BaCdBiH (P4/nmm)

BaCdBiH was built from BaMgBiF (P4/nmm; itself a constructed crystal) by replacing Mg by Cd, then replacing F by H.

PBEsol: plane-wave DFT (GPAW), gave the structure
SevenNet-l3i5: machine-learned potential, relaxed for itself
TASK: meta-GGA DFT (VASP), at the PBEsol geometry
B3PW91: hybrid DFT (VASP), relaxed for itself

Computing times, on virtual CPUs of a shared Intel Xeon server
Method | k-points | One run
PBEsol (GPAW) | 6×6×3 | 86 s on 2 CPUs
TASK (VASP) | 6×6×3 | not given
HSE06 (VASP) | 6×6×4 | not given
B3PW91 (VASP) | 3×3×2 | not given
SevenNet-l3i5 | n/a | under 1 s on 1 CPU
One run is the wall time to compute the 8-atom cell from scratch, at fixed geometry with those k-points, plus any analysis of its bands, orbitals and charges, which differs between methods. HSE06 (VASP) takes its exact exchange from every second k-point along each axis. Semilocal runs correct the energies, forces and stresses of B3PW91 (VASP) for a coarse k-mesh, and a single run's time leaves them out.

Spin-orbit coupling is left out of the properties listed below, though the crystal holds Bi. TASK is a meta-GGA for band gaps, whose exchange depends strongly on the kinetic energy density, with LDA correlation. B3PW91 is Becke's global hybrid of three parameters, with PW91 correlation.

The crystal is tetragonal (P4/nmm). Its primitive cell in extended XYZ format, in Å:
8
Lattice="4.7227 0 0 0 4.7227 0 0 0 8.9782" pbc="T T T"
H 0 0 4.489
H 2.361 2.361 4.489
Cd 0 0 0
Cd 2.361 2.361 0
Ba 2.361 0 3.23
Ba 0 2.361 5.748
Bi 2.361 0 7.126
Bi 0 2.361 1.852

At 0 K, PBEsol finds no imaginary vibration at the zone centre.

Property | Method and value
Band gap (eV) | PBEsol gives 0.00, TASK gives 0.17
Formation energy (eV/atom) | PBEsol gives −0.530, SevenNet-l3i5 gives −0.538
Volume per atom (Å³) | PBEsol gives 25.03, SevenNet-l3i5 gives 26.58, B3PW91 gives 26.77
Bulk modulus (GPa) | PBEsol gives 36, SevenNet-l3i5 gives 33
Shear modulus (GPa) | PBEsol gives 18, SevenNet-l3i5 gives 6
Debye temperature from elasticity (K) | PBEsol gives 175, SevenNet-l3i5 gives 107
Highest TO phonon at Γ (cm⁻¹) | PBEsol gives 711, SevenNet-l3i5 gives 756

It has no band gap in PBEsol.